Relaxed structures: P-6m2 TaN(10-11) on P63/mmc Ti2AlC(0001)

6 cells of TaN(10-11) on 8 of Ti2AlC(0001), with [1-543] along [5-4-10]; the film is strained by −0.9% and −3.5% in the plane and +1.2% along its normal. The learned potential PET-MAD placed the film on the substrate, for up to three pairs of terminations. DFT then relaxed up to 6 Å on each side of the interface, with the rest of the substrate held and the rest of the film rigid, and the same atoms of each slab alone.

The interface (16 Al, 16 C, 42 N, 42 Ta and 32 Ti atoms), relaxed in r2SCAN+rVV10:
148
Lattice="-1.526 7.9293 0 -7.63 -2.6431 0 0 0 40.32" pbc="T T F"
Al -7.624 -0.883 7.407
Al -4.572 -0.883 7.407
Al -6.098 1.76 7.407
Al -3.046 1.76 7.407
Al -7.624 4.403 7.407
Al -4.572 4.403 7.407
Al -1.52 4.403 7.407
Al -3.046 7.046 7.407
Ti -6.103 -1.762 9.64
Ti -7.629 0.881 9.64
Ti -4.577 0.881 9.64
Ti -1.525 0.881 9.64
Ti -6.103 3.524 9.64
Ti -3.051 3.524 9.64
Ti -4.577 6.167 9.64
Ti -1.525 6.167 9.64
C -6.103 -0.001 10.803
C -3.051 -0.001 10.803
C -7.629 2.642 10.803
C -4.577 2.642 10.803
C -1.525 2.642 10.803
C -9.155 5.285 10.803
C -6.103 5.285 10.803
C -3.051 5.285 10.803
Ti -7.629 -0.882 11.95
Ti -4.577 -0.882 11.95
Ti -6.103 1.762 11.95
Ti -3.051 1.762 11.95
Ti -7.629 4.405 11.95
Ti -4.577 4.405 11.95
Ti -1.525 4.405 11.95
Ti -3.051 7.048 11.95
Al -6.104 -1.762 14.198
Al -7.63 0.881 14.198
Al -4.578 0.881 14.198
Al -1.526 0.881 14.198
Al -6.104 3.524 14.198
Al -3.052 3.524 14.198
Al -4.578 6.167 14.198
Al -1.526 6.167 14.198
Ti -3.078 1.762 16.44
Ti -1.499 4.411 16.432
Ti -3.051 7.054 16.428
Ti -7.587 -0.887 16.46
Ti -4.591 -0.895 16.508
Ti -6.085 1.751 16.519
Ti -7.59 4.395 16.5
Ti -4.608 4.396 16.476
C -1.512 2.653 17.53
C -3.063 0.004 17.59
C -7.603 2.629 17.62
C -9.129 5.29 17.571
C -3.056 5.297 17.55
C -6.088 -0.026 17.662
C -4.58 2.631 17.65
C -6.098 5.261 17.68
Ti -1.536 0.917 18.642
Ti -3.036 3.549 18.674
Ti -1.535 6.18 18.68
Ti -7.641 0.854 18.773
Ti -4.552 6.176 18.758
Ti -6.088 -1.818 18.903
Ti -4.545 0.867 18.866
Ti -6.062 3.484 18.942
Ta -4.451 -1.036 21.245
Ta -0.679 0.216 21.223
Ta -2.429 2.411 21.214
Ta -8.077 3.348 21.248
Ta -4.188 4.65 21.225
Ta -6.272 1.171 21.262
N -5.88 3.335 21.547
N -4.103 1.098 21.622
N -7.652 5.556 21.568
N -7.918 -0.194 21.665
N -2.087 4.603 21.731
N -3.855 6.796 21.705
Ta -6.667 -1.026 23.178
Ta -2.857 0.302 23.199
Ta -4.637 2.51 23.177
Ta -0.821 3.811 23.201
Ta -6.416 4.71 23.162
Ta -2.604 6.017 23.21
N -4.52 -1.086 23.531
N -0.706 0.241 23.53
N -6.297 1.123 23.523
N -2.495 2.436 23.546
N -8.078 3.325 23.52
N -4.275 4.635 23.546
Ta -5.034 0.335 25.13
Ta -1.22 1.657 25.133
Ta -6.811 2.542 25.126
Ta -3.006 3.856 25.138
Ta -8.591 4.744 25.126
Ta -4.784 6.057 25.134
N -6.703 -1.05 25.446
N -6.452 4.673 25.446
N -2.891 0.268 25.453
N -4.673 2.469 25.45
N -0.852 3.797 25.452
N -2.635 5.998 25.454
Ta -5.429 -1.831 27.06
Ta -1.614 -0.509 27.06
Ta -7.209 0.372 27.06
Ta -3.394 1.693 27.06
Ta -5.174 3.896 27.06
Ta -1.359 5.217 27.06
N -5.064 0.306 27.378
N -1.249 1.628 27.378
N -6.844 2.509 27.378
N -3.029 3.83 27.378
N -8.624 4.712 27.378
N -4.809 6.033 27.378
Ta -7.606 -1.795 28.982
Ta -3.791 -0.473 28.982
Ta -5.571 1.729 28.982
Ta -1.756 3.051 28.982
Ta -7.351 3.932 28.982
Ta -3.536 5.253 28.982
N -5.468 -1.867 29.268
N -1.653 -0.545 29.268
N -7.248 0.335 29.268
N -3.433 1.657 29.268
N -5.213 3.86 29.268
N -1.398 5.181 29.268
Ta -5.971 -0.441 30.904
Ta -2.156 0.881 30.904
Ta -7.751 1.762 30.904
Ta -3.936 3.083 30.904
Ta -5.717 5.286 30.904
Ta -1.902 6.608 30.904
N -7.639 -1.826 31.2
N -3.824 -0.504 31.2
N -5.604 1.698 31.2
N -1.789 3.02 31.2
N -7.385 3.901 31.2
N -3.57 5.222 31.2
Ta -4.301 0.95 32.807
Ta -0.486 2.272 32.807
Ta -6.082 3.153 32.807
Ta -2.267 4.474 32.807
Ta -7.862 5.355 32.807
Ta -4.047 6.677 32.807
N -6.043 -0.505 33.043
N -2.228 0.816 33.043
N -7.823 1.697 33.043
N -4.008 3.019 33.043
N -5.788 5.221 33.043
N -1.973 6.543 33.043

The strained slab of P-6m2 TaN(10-11) alone (42 N and 42 Ta atoms), relaxed in r2SCAN+rVV10:
84
Lattice="-1.526 7.9293 0 -7.63 -2.6431 0 0 0 25.6" pbc="T T F"
Ta -4.502 -1.082 6.884
Ta -0.687 0.239 6.884
Ta -6.283 1.12 6.884
Ta -2.468 2.442 6.884
Ta -8.063 3.323 6.885
Ta -4.248 4.645 6.884
N -7.928 -0.234 7.256
N -4.113 1.088 7.256
N -5.893 3.29 7.256
N -2.078 4.612 7.256
N -7.673 5.493 7.256
N -3.859 6.814 7.256
Ta -6.675 -1.037 8.808
Ta -2.86 0.284 8.808
Ta -4.641 2.487 8.808
Ta -0.826 3.808 8.808
Ta -6.421 4.689 8.808
Ta -2.606 6.011 8.808
N -4.527 -1.101 9.098
N -0.712 0.22 9.098
N -6.307 1.101 9.098
N -2.492 2.423 9.098
N -8.088 3.304 9.098
N -4.272 4.625 9.098
Ta -5.041 0.314 10.736
Ta -1.226 1.635 10.736
Ta -6.822 2.517 10.736
Ta -3.007 3.838 10.736
Ta -8.602 4.719 10.736
Ta -4.787 6.041 10.736
N -6.709 -1.07 11.05
N -2.894 0.251 11.05
N -4.674 2.454 11.05
N -0.859 3.775 11.05
N -6.454 4.656 11.05
N -2.639 5.978 11.05
Ta -5.432 -1.85 12.664
Ta -1.617 -0.528 12.664
Ta -7.212 0.353 12.664
Ta -3.397 1.675 12.664
Ta -5.178 3.877 12.664
Ta -1.362 5.199 12.664
N -5.067 0.288 12.982
N -1.252 1.609 12.982
N -6.847 2.49 12.982
N -3.032 3.812 12.982
N -8.628 4.693 12.982
N -4.813 6.014 12.982
Ta -7.609 -1.814 14.586
Ta -3.794 -0.492 14.586
Ta -5.574 1.71 14.586
Ta -1.759 3.032 14.586
Ta -7.355 3.913 14.586
Ta -3.54 5.234 14.586
N -5.471 -1.886 14.872
N -1.656 -0.564 14.872
N -7.251 0.317 14.872
N -3.436 1.638 14.872
N -5.217 3.841 14.872
N -1.402 5.162 14.872
Ta -5.974 -0.46 16.508
Ta -2.159 0.862 16.508
Ta -7.755 1.743 16.508
Ta -3.94 3.065 16.508
Ta -5.72 5.267 16.508
Ta -1.905 6.589 16.508
N -7.642 -1.845 16.804
N -3.827 -0.523 16.804
N -5.608 1.679 16.804
N -1.793 3.001 16.804
N -7.388 3.882 16.804
N -3.573 5.204 16.804
Ta -4.305 0.931 18.411
Ta -0.49 2.253 18.411
Ta -6.085 3.134 18.411
Ta -2.27 4.455 18.411
Ta -7.865 5.336 18.411
Ta -4.05 6.658 18.411
N -6.046 -0.524 18.647
N -2.231 0.797 18.647
N -7.826 1.678 18.647
N -4.011 3 18.647
N -5.792 5.203 18.647
N -1.977 6.524 18.647

The interface (16 Al, 16 C, 42 N, 42 Ta and 32 Ti atoms), relaxed in r2SCAN+rVV10:
148
Lattice="-1.526 7.9293 0 -7.63 -2.6431 0 0 0 40.32" pbc="T T F"
Ti -7.629 -0.884 7.44
Ti -4.577 -0.884 7.44
Ti -6.103 1.76 7.44
Ti -3.051 1.76 7.44
Ti -7.629 4.403 7.44
Ti -4.577 4.403 7.44
Ti -1.525 4.403 7.44
Ti -3.051 7.046 7.44
C -6.102 -0.003 8.59
C -3.05 -0.003 8.59
C -7.628 2.64 8.59
C -4.576 2.64 8.59
C -1.524 2.64 8.59
C -9.154 5.283 8.59
C -6.102 5.283 8.59
C -3.05 5.283 8.59
Ti -6.101 -1.765 9.738
Ti -7.627 0.878 9.738
Ti -4.575 0.878 9.738
Ti -1.523 0.878 9.738
Ti -6.101 3.522 9.738
Ti -3.049 3.522 9.738
Ti -4.575 6.165 9.738
Ti -1.523 6.165 9.738
Al -7.63 -0.881 11.997
Al -4.578 -0.881 11.997
Al -6.104 1.762 11.997
Al -3.052 1.762 11.997
Al -7.63 4.405 11.997
Al -4.578 4.405 11.997
Al -1.526 4.405 11.997
Al -3.052 7.048 11.997
Ti -6.107 -1.772 14.266
Ti -7.631 0.877 14.262
Ti -4.556 0.879 14.276
Ti -1.532 0.869 14.296
Ti -6.1 3.521 14.261
Ti -3.045 3.539 14.283
Ti -4.561 6.181 14.296
Ti -1.537 6.16 14.293
C -6.102 -0.004 15.396
C -7.632 2.63 15.406
C -1.519 2.644 15.412
C -4.573 2.653 15.413
C -6.107 5.287 15.407
C -1.534 7.918 15.433
C -3.04 0.001 15.474
C -3.039 5.298 15.464
Ti -6.099 1.759 16.53
Ti -7.624 4.384 16.545
Ti -7.62 -0.883 16.554
Ti -4.605 -0.878 16.56
Ti -3.053 1.802 16.58
Ti -4.591 4.425 16.561
Ti -1.5 4.369 16.604
Ti -3.035 7.044 16.663
Al -6.081 3.496 18.74
Al -6.274 -1.93 18.764
Al -7.394 0.87 18.845
Al -4.57 0.93 18.753
Al -1.59 1.524 18.918
Al -3.216 3.901 18.889
Al -4.859 6.233 18.87
Al -1.274 6.004 18.997
Ta -7.383 -1.169 21.205
Ta -3.553 0.097 21.225
Ta -5.312 2.325 21.202
Ta -1.544 3.642 21.171
Ta -7.084 4.581 21.188
Ta -3.329 5.836 21.21
N -6.984 0.97 21.65
N -1.136 5.828 21.598
N -5.199 -1.226 21.677
N -1.407 0.076 21.651
N -3.196 2.263 21.675
N -4.958 4.478 21.684
Ta -7.523 2.368 23.132
Ta -1.672 7.212 23.141
Ta -5.745 0.158 23.169
Ta -1.931 1.482 23.166
Ta -3.709 3.678 23.175
Ta -5.489 5.881 23.185
N -7.408 -1.224 23.489
N -3.594 0.095 23.492
N -5.378 2.3 23.487
N -1.559 3.622 23.48
N -7.154 4.504 23.482
N -3.335 5.822 23.484
Ta -6.141 -2.008 25.099
Ta -2.317 -0.688 25.101
Ta -7.92 0.198 25.095
Ta -4.102 1.515 25.102
Ta -5.886 3.716 25.099
Ta -2.063 5.041 25.093
N -5.774 0.13 25.416
N -1.958 1.45 25.417
N -7.554 2.334 25.408
N -3.738 3.652 25.418
N -5.519 5.854 25.42
N -1.702 7.178 25.411
Ta -4.495 -0.65 27.026
Ta -0.68 0.672 27.026
Ta -6.275 1.553 27.026
Ta -2.46 2.875 27.026
Ta -8.056 3.756 27.026
Ta -4.241 5.077 27.026
N -6.165 -2.037 27.345
N -2.35 -0.715 27.345
N -7.945 0.166 27.345
N -4.13 1.488 27.345
N -5.911 3.69 27.345
N -2.096 5.012 27.345
Ta -6.672 -0.614 28.948
Ta -2.857 0.708 28.948
Ta -4.638 2.91 28.948
Ta -0.822 4.232 28.948
Ta -6.418 5.113 28.948
Ta -2.603 6.434 28.948
N -4.534 -0.686 29.234
N -0.719 0.636 29.234
N -6.314 1.517 29.234
N -2.499 2.838 29.234
N -8.095 3.719 29.234
N -4.28 5.041 29.234
Ta -5.037 0.741 30.87
Ta -1.222 2.062 30.87
Ta -6.818 2.943 30.87
Ta -3.003 4.265 30.87
Ta -8.598 5.146 30.87
Ta -4.783 6.467 30.87
N -6.705 -0.645 31.166
N -2.89 0.677 31.166
N -4.671 2.88 31.166
N -0.856 4.201 31.166
N -6.451 5.082 31.166
N -2.636 6.404 31.166
Ta -5.403 -1.393 32.774
Ta -1.588 -0.071 32.774
Ta -7.183 0.81 32.774
Ta -3.368 2.131 32.774
Ta -5.148 4.334 32.774
Ta -1.333 5.655 32.774
N -5.109 0.676 33.01
N -1.294 1.998 33.01
N -6.889 2.879 33.01
N -3.075 4.2 33.01
N -8.67 5.081 33.01
N -4.855 6.403 33.01
